Relaxed structures: Pnma GeS(100) on Cmc21 Si2N2O(100)

5 cells of GeS(100) on 3 of Si2N2O(100), with [011] along [010]; the film is strained by +4.3% and −3.6% in the plane and −0.2% along its normal. The learned potential PET-MAD placed the film on the substrate, for up to three pairs of terminations. DFT then relaxed up to 6 Å on each side of the interface, with the rest of the substrate held and the rest of the film rigid, and the same atoms of each slab alone.

The interface (50 Ge, 60 N, 30 O, 50 S and 60 Si atoms), relaxed in r2SCAN+rVV10:
250
Lattice="0 5.4893 0 -14.5465 0 0 0 0 61.44" pbc="T T F"
O -14.207 1.614 6.947
O -9.358 1.614 6.947
O -4.509 1.614 6.947
Si -14.489 1.877 8.416
Si -9.64 1.877 8.416
Si -4.791 1.877 8.416
N -11.33 2.065 8.988
N -6.482 2.065 8.988
N -1.633 2.065 8.988
N -13.787 3.452 9.013
Si -12.147 3.494 8.975
N -8.938 3.452 9.013
Si -7.298 3.494 8.975
N -4.09 3.452 9.013
Si -2.449 3.494 8.975
N -11.344 4.841 9.506
N -6.495 4.841 9.506
N -1.646 4.841 9.506
N -13.801 0.736 9.604
N -8.952 0.736 9.604
N -4.103 0.736 9.604
Si -12.135 0.851 9.907
Si -7.286 0.851 9.907
Si -2.437 0.851 9.907
Si -14.516 4.72 9.915
Si -9.667 4.72 9.915
Si -4.818 4.72 9.915
O -11.84 1.145 11.479
O -6.991 1.145 11.479
O -2.143 1.145 11.479
O -14.323 4.321 11.48
O -9.474 4.321 11.48
O -4.625 4.321 11.48
Si -12.123 0.83 13.049
Si -7.274 0.83 13.049
Si -2.425 0.83 13.049
Si -9.699 4.659 13.049
Si -4.85 4.659 13.049
Si -0.001 4.659 13.049
N -13.797 0.682 13.411
N -8.948 0.682 13.411
N -4.1 0.682 13.411
N -11.373 4.807 13.411
N -6.524 4.807 13.411
N -1.675 4.807 13.411
N -11.373 2.062 13.988
N -6.524 2.062 13.988
N -1.675 2.062 13.988
N -13.797 3.427 13.988
N -8.948 3.427 13.988
N -4.1 3.427 13.988
Si -9.699 1.915 14.35
Si -4.85 1.915 14.35
Si -0.001 1.915 14.35
Si -12.123 3.575 14.35
Si -7.274 3.575 14.35
Si -2.425 3.575 14.35
O -14.292 1.574 15.918
O -9.443 1.574 15.918
O -4.594 1.574 15.918
O -11.867 3.915 15.918
O -7.019 3.915 15.918
O -2.17 3.915 15.918
Si -9.699 1.915 17.486
Si -4.85 1.915 17.486
Si -0.001 1.915 17.486
Si -12.123 3.575 17.486
Si -7.274 3.575 17.486
Si -2.425 3.575 17.486
N -11.373 2.062 17.848
N -6.524 2.062 17.848
N -1.675 2.062 17.848
N -13.797 3.427 17.848
N -8.948 3.427 17.848
N -4.1 3.427 17.848
N -13.797 0.682 18.425
N -8.948 0.682 18.425
N -4.1 0.682 18.425
N -11.373 4.807 18.425
N -6.524 4.807 18.425
N -1.675 4.807 18.425
Si -12.123 0.83 18.787
Si -7.274 0.83 18.787
Si -2.425 0.83 18.787
Si -9.699 4.659 18.787
Si -4.85 4.659 18.787
Si -0.001 4.659 18.787
O -11.867 1.171 20.355
O -7.019 1.171 20.355
O -2.17 1.171 20.355
O -14.292 4.319 20.355
O -9.443 4.319 20.355
O -4.594 4.319 20.355
Si -12.123 0.83 21.923
Si -7.274 0.83 21.923
Si -2.425 0.83 21.923
Si -9.699 4.659 21.923
Si -4.85 4.659 21.923
Si -0.001 4.659 21.923
N -13.797 0.682 22.285
N -8.948 0.682 22.285
N -4.1 0.682 22.285
N -11.373 4.807 22.285
N -6.524 4.807 22.285
N -1.675 4.807 22.285
N -11.373 2.062 22.862
N -6.524 2.062 22.862
N -1.675 2.062 22.862
N -13.797 3.427 22.862
N -8.948 3.427 22.862
N -4.1 3.427 22.862
Si -9.699 1.915 23.224
Si -4.85 1.915 23.224
Si -0.001 1.915 23.224
Si -12.123 3.575 23.224
Si -7.274 3.575 23.224
Si -2.425 3.575 23.224
O -14.3 1.501 24.759
O -9.428 1.582 24.791
O -4.53 1.598 24.802
O -11.833 3.916 24.773
O -7.058 3.944 24.8
O -2.226 3.919 24.813
Si -0.037 1.868 26.306
Si -12.14 3.534 26.314
Si -9.716 1.867 26.361
Si -4.839 1.878 26.377
Si -7.268 3.535 26.361
Si -2.434 3.552 26.387
N -6.531 1.999 26.608
N -13.831 3.391 26.593
N -11.392 2.026 26.689
N -1.703 2.019 26.679
N -8.939 3.361 26.797
N -4.099 3.389 26.842
N -13.839 0.633 27.227
N -11.402 4.779 27.238
N -8.962 0.607 27.265
N -6.515 4.763 27.334
N -4.081 0.657 27.364
N -1.672 4.761 27.357
Si -12.175 0.795 27.622
Si -7.283 0.816 27.631
Si -14.518 4.597 27.622
Si -2.382 0.818 27.722
Si -9.753 4.622 27.657
Si -4.853 4.653 27.75
O -7.043 1.316 29.1
O -12.058 1.071 29.175
O -2.055 1.257 29.243
S -13.847 3.837 29.507
Ge -9.578 4.031 30.044
Ge -4.48 4.189 30.308
S -7.355 4.085 30.473
S -9.746 1.847 30.596
Ge -12.221 1.984 30.736
S -4.687 1.978 30.683
Ge -1.338 0.675 30.788
S -2.252 4.078 30.8
Ge -7.157 1.674 30.891
Ge -13.558 5.311 31.311
S -10.453 4.725 31.98
S -5.067 4.834 32.487
Ge -7.593 4.908 32.769
S -2.135 1.386 32.854
Ge -4.524 1.607 33.047
S -14.093 3.945 33.013
Ge -10.107 2.539 33.056
Ge -1.856 3.842 33.275
S -7.887 2.712 33.536
Ge -1.121 0.261 35.971
Ge -6.94 1.359 35.971
Ge -12.759 2.457 35.971
Ge -4.031 3.555 35.971
Ge -9.849 4.652 35.971
S -3.581 0.396 36.278
S -9.4 1.494 36.278
S -0.672 2.592 36.278
S -6.49 3.69 36.278
S -12.309 4.788 36.278
S -6.483 0.949 38.33
S -12.302 2.047 38.33
S -3.574 3.145 38.33
S -9.393 4.243 38.33
S -0.665 5.341 38.33
Ge -4.025 0.815 38.638
Ge -9.844 1.913 38.638
Ge -1.116 3.01 38.638
Ge -6.935 4.108 38.638
Ge -12.753 5.206 38.638
Ge -1.842 1.049 41.229
Ge -7.66 2.147 41.229
Ge -13.479 3.245 41.229
Ge -4.751 4.343 41.229
Ge -10.569 5.441 41.229
S -13.931 0.913 41.523
S -5.204 2.011 41.523
S -11.022 3.108 41.523
S -2.294 4.206 41.523
S -8.113 5.304 41.523
S -11.01 0.368 43.587
S -2.282 1.466 43.587
S -8.101 2.564 43.587
S -13.919 3.662 43.587
S -5.191 4.76 43.587
Ge -13.47 0.503 43.881
Ge -4.742 1.601 43.881
Ge -10.561 2.699 43.881
Ge -1.833 3.796 43.881
Ge -7.651 4.894 43.881
Ge -1.121 0.261 46.468
Ge -6.94 1.359 46.468
Ge -12.759 2.457 46.468
Ge -4.031 3.555 46.468
Ge -9.849 4.652 46.468
S -3.581 0.396 46.775
S -9.4 1.494 46.775
S -0.672 2.592 46.775
S -6.49 3.69 46.775
S -12.309 4.788 46.775
S -6.483 0.949 48.828
S -12.302 2.047 48.828
S -3.574 3.145 48.828
S -9.393 4.243 48.828
S -0.665 5.341 48.828
Ge -4.025 0.815 49.136
Ge -9.844 1.913 49.136
Ge -1.116 3.01 49.136
Ge -6.935 4.108 49.136
Ge -12.753 5.206 49.136
Ge -1.962 1.097 51.836
Ge -7.781 2.195 51.836
Ge -13.599 3.293 51.836
Ge -4.871 4.39 51.836
Ge -10.69 5.488 51.836
S -14.049 0.959 52.147
S -5.321 2.057 52.147
S -11.14 3.155 52.147
S -2.412 4.252 52.147
S -8.23 5.35 52.147
S -11.155 0.416 54.161
S -2.427 1.514 54.161
S -8.245 2.612 54.161
S -14.064 3.71 54.161
S -5.336 4.808 54.161
Ge -13.601 0.565 54.481
Ge -4.873 1.663 54.481
Ge -10.692 2.761 54.481
Ge -1.964 3.858 54.481
Ge -7.782 4.956 54.481

The strained slab of Pnma GeS(100) alone (50 Ge and 50 S atoms), relaxed in r2SCAN+rVV10:
100
Lattice="0 5.4893 0 -14.5465 0 0 0 0 38.4" pbc="T T F"
Ge -1.928 1.02 7.316
Ge -7.746 2.116 7.316
Ge -13.564 3.215 7.315
Ge -4.837 4.313 7.314
Ge -10.656 5.411 7.315
S -14.039 0.873 7.611
S -5.311 1.971 7.61
S -11.129 3.069 7.611
S -2.402 4.167 7.611
S -8.22 5.264 7.611
S -11.113 0.316 9.646
S -2.385 1.414 9.647
S -8.203 2.512 9.646
S -14.022 3.609 9.645
S -5.295 4.707 9.645
Ge -13.56 0.458 9.948
Ge -4.832 1.556 9.948
Ge -10.651 2.654 9.948
Ge -1.923 3.752 9.949
Ge -7.742 4.85 9.95
Ge -1.091 0.181 12.615
Ge -6.91 1.279 12.615
Ge -12.728 2.377 12.615
Ge -4 3.475 12.615
Ge -9.819 4.572 12.615
S -3.551 0.316 12.922
S -9.37 1.414 12.922
S -0.642 2.512 12.922
S -6.46 3.61 12.922
S -12.279 4.708 12.922
S -6.453 0.869 14.974
S -12.272 1.967 14.974
S -3.544 3.065 14.974
S -9.362 4.163 14.974
S -0.634 5.261 14.974
Ge -3.995 0.735 15.282
Ge -9.814 1.833 15.282
Ge -1.086 2.93 15.282
Ge -6.904 4.028 15.282
Ge -12.723 5.126 15.282
Ge -1.811 0.969 17.873
Ge -7.63 2.067 17.873
Ge -13.449 3.165 17.873
Ge -4.721 4.263 17.873
Ge -10.539 5.361 17.873
S -13.901 0.833 18.167
S -5.173 1.931 18.167
S -10.992 3.028 18.167
S -2.264 4.126 18.167
S -8.083 5.224 18.167
S -10.98 0.288 20.232
S -2.252 1.386 20.232
S -8.071 2.484 20.232
S -13.889 3.582 20.232
S -5.161 4.68 20.232
Ge -13.44 0.423 20.525
Ge -4.712 1.521 20.525
Ge -10.53 2.619 20.525
Ge -1.802 3.716 20.525
Ge -7.621 4.814 20.525
Ge -1.091 0.181 23.112
Ge -6.91 1.279 23.112
Ge -12.728 2.377 23.112
Ge -4 3.475 23.112
Ge -9.819 4.572 23.112
S -3.551 0.316 23.419
S -9.37 1.414 23.419
S -0.642 2.512 23.419
S -6.46 3.61 23.419
S -12.279 4.708 23.419
S -6.453 0.869 25.472
S -12.272 1.967 25.472
S -3.544 3.065 25.472
S -9.362 4.163 25.472
S -0.634 5.261 25.472
Ge -3.995 0.735 25.78
Ge -9.814 1.833 25.78
Ge -1.086 2.93 25.78
Ge -6.904 4.028 25.78
Ge -12.723 5.126 25.78
Ge -1.932 1.017 28.48
Ge -7.75 2.115 28.48
Ge -13.569 3.213 28.48
Ge -4.841 4.31 28.48
Ge -10.66 5.408 28.48
S -14.019 0.879 28.791
S -5.291 1.977 28.791
S -11.109 3.075 28.791
S -2.381 4.172 28.791
S -8.2 5.27 28.791
S -11.124 0.336 30.805
S -2.397 1.434 30.805
S -8.215 2.532 30.805
S -14.034 3.63 30.805
S -5.306 4.728 30.805
Ge -13.571 0.485 31.125
Ge -4.843 1.583 31.125
Ge -10.662 2.681 31.125
Ge -1.934 3.778 31.125
Ge -7.752 4.876 31.125
